Relaxed surfaces of LiNiCu2 (Cmmm)

Miller indices refer to the conventional cell with roughly a = 5.1 Å, b = 7.2 Å, c = 2.5 Å. A slab's termination, or an adsorbate's site, needn't be the most stable one. Unless it was free, the lattice is the bulk crystal's, which may come from another functional.

A (021) slab (10 Cu, 5 Li and 5 Ni atoms), relaxed in r2SCAN:
20
Lattice="4.987 0 0 -2.3998 4.3717 0 0 0 22.3141" pbc="T T F"
Li 4.879 0.064 6.253
Cu 2.388 0.035 7.117
Cu 3.706 2.261 7.117
Ni 1.217 2.231 7.231
Li 3.743 0.736 8.998
Cu 1.19 0.753 9.129
Ni -0.011 2.958 9.145
Cu 2.5 2.966 9.129
Cu -0.073 1.519 11.157
Li 2.421 1.519 11.157
Ni -1.273 3.705 11.157
Cu 1.221 3.705 11.157
Cu 2.342 0.071 13.185
Ni 4.853 0.079 13.169
Cu 3.652 2.284 13.185
Li 1.099 2.301 13.316
Ni 3.625 0.806 15.083
Cu 1.135 0.776 15.197
Cu 2.453 3.003 15.197
Li -0.038 2.974 16.061

A (021) slab with CO2H added as an adsorbate (1 C, 30 Cu, 1 H, 15 Li, 15 Ni and 2 O atoms), relaxed in r2SCAN with the first 36 atoms held:
64
Lattice="-7.3869 4.3717 0 -0.1874 -8.7433 0 0 0 22.3141" pbc="T T F"
Li -2.695 -4.308 5.003
Li -5.095 0.064 5.003
Li -0.108 0.064 5.003
Cu -1.468 -6.482 5.867
Cu -5.186 -4.337 5.867
Cu -0.199 -4.337 5.867
Cu -3.868 -2.11 5.867
Cu -2.599 0.035 5.867
Cu -6.268 2.261 5.867
Ni -6.358 -2.14 5.981
Ni -1.371 -2.14 5.981
Ni -3.771 2.231 5.981
Li -3.832 -3.635 7.748
Li -6.231 0.736 7.748
Li -1.244 0.736 7.748
Cu -2.675 -5.777 7.879
Ni -0.199 -5.785 7.895
Cu -6.385 -3.618 7.879
Cu -1.397 -3.618 7.879
Cu -5.075 -1.405 7.879
Ni -2.599 -1.414 7.895
Cu -0.088 -1.405 7.879
Cu -3.797 0.753 7.879
Ni -4.998 2.958 7.895
Cu -0.26 -7.224 9.907
Cu -3.954 -5.039 9.907
Ni -1.46 -5.039 9.907
Li -5.154 -2.853 9.907
Cu -2.66 -2.853 9.907
Li -0.167 -2.853 9.907
Cu -6.354 -0.667 9.907
Ni -3.86 -0.667 9.907
Cu -1.366 -0.667 9.907
Cu -5.06 1.519 9.907
Li -2.566 1.519 9.907
Ni -6.26 3.705 9.907
Cu -1.537 -6.45 11.926
Cu -5.247 -4.292 11.927
Ni -2.721 -4.289 11.919
Cu -0.236 -4.286 11.933
Cu -3.929 -2.085 11.934
Ni -5.134 0.088 11.915
Cu -2.649 0.074 11.933
Ni -0.137 0.078 11.917
Cu -6.329 2.271 11.934
Li -4.092 -6.422 12.085
Li -6.502 -2.064 12.085
Li -1.49 -2.071 12.056
Ni -1.543 -7.916 13.825
Ni -3.965 -3.582 13.826
Cu -1.464 -3.601 13.932
Cu -5.129 -1.381 13.928
Cu -0.137 -1.352 13.928
Ni -6.359 0.815 13.935
Cu -3.845 0.788 13.927
Cu -2.714 -5.741 13.955
Cu -6.437 -3.598 13.954
Li -2.642 -1.388 14.681
Li -5.005 2.954 15.145
Li -0.206 -5.827 15.277
C -6.524 0.776 15.764
O -7.022 -0.099 16.485
O -5.933 1.842 16.469
H -6.027 1.658 17.419

A (021) slab with CO2H added as an adsorbate (1 C, 30 Cu, 1 H, 15 Li, 15 Ni and 2 O atoms), relaxed in r2SCAN with the first 36 atoms held:
64
Lattice="-7.3869 4.3717 0 -0.1874 -8.7433 0 0 0 22.3141" pbc="T T F"
Li -2.695 -4.308 5.003
Li -5.095 0.064 5.003
Li -0.108 0.064 5.003
Cu -1.468 -6.482 5.867
Cu -5.186 -4.337 5.867
Cu -0.199 -4.337 5.867
Cu -3.868 -2.11 5.867
Cu -2.599 0.035 5.867
Cu -6.268 2.261 5.867
Ni -6.358 -2.14 5.981
Ni -1.371 -2.14 5.981
Ni -3.771 2.231 5.981
Li -3.832 -3.635 7.748
Li -6.231 0.736 7.748
Li -1.244 0.736 7.748
Cu -2.675 -5.777 7.879
Ni -0.199 -5.785 7.895
Cu -6.385 -3.618 7.879
Cu -1.397 -3.618 7.879
Cu -5.075 -1.405 7.879
Ni -2.599 -1.414 7.895
Cu -0.088 -1.405 7.879
Cu -3.797 0.753 7.879
Ni -4.998 2.958 7.895
Cu -0.26 -7.224 9.907
Cu -3.954 -5.039 9.907
Ni -1.46 -5.039 9.907
Li -5.154 -2.853 9.907
Cu -2.66 -2.853 9.907
Li -0.167 -2.853 9.907
Cu -6.354 -0.667 9.907
Ni -3.86 -0.667 9.907
Cu -1.366 -0.667 9.907
Cu -5.06 1.519 9.907
Li -2.566 1.519 9.907
Ni -6.26 3.705 9.907
Cu -1.53 -6.46 11.933
Ni -2.741 -4.288 11.921
Cu -0.245 -4.301 11.919
Cu -3.934 -2.098 11.939
Ni -5.127 0.086 11.907
Cu -2.662 0.078 11.925
Ni -0.141 0.079 11.914
Cu -6.337 2.298 11.925
Cu -5.21 -4.289 11.97
Li -6.482 -2.08 12.045
Li -1.512 -2.057 12.087
Li -3.915 2.305 12.08
Ni -6.344 0.828 13.821
Ni -1.384 0.782 13.826
Cu -2.737 -5.757 13.921
Cu -6.466 -3.6 13.927
Cu -1.412 -3.608 13.911
Ni -3.923 -3.517 13.933
Cu -5.168 -1.335 13.905
Cu -3.855 0.77 13.949
Cu -0.138 -1.371 13.951
Li -0.259 -5.776 14.71
Li -2.648 -1.477 15.128
Li -5.006 2.959 15.252
O -3.684 -2.906 15.823
O -4.763 -4.674 16.674
C -4.139 -3.614 16.786
H -3.938 -3.213 17.791

A (021) slab with CO2H added as an adsorbate (1 C, 30 Cu, 1 H, 15 Li, 15 Ni and 2 O atoms), relaxed in r2SCAN with the first 36 atoms held:
64
Lattice="-7.3869 4.3717 0 -0.1874 -8.7433 0 0 0 22.3141" pbc="T T F"
Li -2.695 -4.308 5.003
Li -5.095 0.064 5.003
Li -0.108 0.064 5.003
Cu -1.468 -6.482 5.867
Cu -5.186 -4.337 5.867
Cu -0.199 -4.337 5.867
Cu -3.868 -2.11 5.867
Cu -2.599 0.035 5.867
Cu -6.268 2.261 5.867
Ni -6.358 -2.14 5.981
Ni -1.371 -2.14 5.981
Ni -3.771 2.231 5.981
Li -3.832 -3.635 7.748
Li -6.231 0.736 7.748
Li -1.244 0.736 7.748
Cu -2.675 -5.777 7.879
Ni -0.199 -5.785 7.895
Cu -6.385 -3.618 7.879
Cu -1.397 -3.618 7.879
Cu -5.075 -1.405 7.879
Ni -2.599 -1.414 7.895
Cu -0.088 -1.405 7.879
Cu -3.797 0.753 7.879
Ni -4.998 2.958 7.895
Cu -0.26 -7.224 9.907
Cu -3.954 -5.039 9.907
Ni -1.46 -5.039 9.907
Li -5.154 -2.853 9.907
Cu -2.66 -2.853 9.907
Li -0.167 -2.853 9.907
Cu -6.354 -0.667 9.907
Ni -3.86 -0.667 9.907
Cu -1.366 -0.667 9.907
Cu -5.06 1.519 9.907
Li -2.566 1.519 9.907
Ni -6.26 3.705 9.907
Ni -0.313 -8.659 11.924
Cu -1.534 -6.462 11.924
Cu -5.231 -4.279 11.938
Ni -2.716 -4.29 11.909
Cu -0.238 -4.301 11.922
Cu -3.928 -2.09 11.924
Ni -5.123 0.085 11.906
Cu -2.65 0.074 11.93
Cu -6.318 2.289 11.93
Li -4.088 -6.418 12.1
Li -6.507 -2.085 12.146
Li -1.497 -2.078 12.067
Ni -3.884 -3.562 13.819
Ni -6.332 0.78 13.823
Ni -1.382 0.796 13.814
Cu -0.161 -1.43 13.915
Cu -5.074 -1.349 13.92
Cu -2.686 -5.751 13.955
Cu -6.42 -3.715 13.999
Cu -1.413 -3.644 13.951
Cu -3.85 0.795 13.952
Li -2.608 -1.398 14.751
Li -0.147 -5.825 15.25
Li -4.98 2.925 15.183
O -5.886 -4.287 15.949
O -6.962 -2.471 16.687
C -6.325 -3.515 16.864
H -6.102 -3.832 17.897

A (021) slab (30 Cu, 15 Li and 15 Ni atoms), relaxed in r2SCAN with the first 36 atoms held:
60
Lattice="-7.3869 4.3717 0 -0.1874 -8.7433 0 0 0 22.3141" pbc="T T F"
Li -2.695 -4.308 5.003
Li -5.095 0.064 5.003
Li -0.108 0.064 5.003
Cu -1.468 -6.482 5.867
Cu -5.186 -4.337 5.867
Cu -0.199 -4.337 5.867
Cu -3.868 -2.11 5.867
Cu -2.599 0.035 5.867
Cu -6.268 2.261 5.867
Ni -6.358 -2.14 5.981
Ni -1.371 -2.14 5.981
Ni -3.771 2.231 5.981
Li -3.832 -3.635 7.748
Li -6.231 0.736 7.748
Li -1.244 0.736 7.748
Cu -2.675 -5.777 7.879
Ni -0.199 -5.785 7.895
Cu -6.385 -3.618 7.879
Cu -1.397 -3.618 7.879
Cu -5.075 -1.405 7.879
Ni -2.599 -1.414 7.895
Cu -0.088 -1.405 7.879
Cu -3.797 0.753 7.879
Ni -4.998 2.958 7.895
Cu -0.26 -7.224 9.907
Cu -3.954 -5.039 9.907
Ni -1.46 -5.039 9.907
Li -5.154 -2.853 9.907
Cu -2.66 -2.853 9.907
Li -0.167 -2.853 9.907
Cu -6.354 -0.667 9.907
Ni -3.86 -0.667 9.907
Cu -1.366 -0.667 9.907
Cu -5.06 1.519 9.907
Li -2.566 1.519 9.907
Ni -6.26 3.705 9.907
Cu -1.523 -6.46 11.934
Cu -5.231 -4.301 11.934
Ni -2.721 -4.292 11.918
Cu -0.244 -4.301 11.934
Cu -3.922 -2.088 11.934
Ni -5.121 0.079 11.918
Cu -2.644 0.072 11.934
Ni -0.134 0.08 11.918
Cu -6.322 2.284 11.934
Li -6.475 -2.071 12.067
Li -1.488 -2.07 12.067
Li -3.888 2.301 12.068
Ni -3.945 -3.568 13.833
Ni -6.345 0.804 13.833
Ni -1.358 0.804 13.833
Cu -2.716 -5.742 13.945
Cu -6.434 -3.6 13.945
Cu -1.448 -3.6 13.944
Cu -5.116 -1.37 13.944
Cu -0.128 -1.371 13.945
Cu -3.848 0.772 13.945
Li -0.22 -5.772 14.807
Li -2.62 -1.401 14.807
Li -5.02 2.971 14.809
